Relaxed crystal structures

NbC (Fm-3m), relaxed in PBEsol:
{"group": "Fm-3m", "cell": {"a": 4.45}, "sites": [["Nb", "4a", 0, 0, 0], ["C", "4b", 0.5, 0.5, 0.5]]}
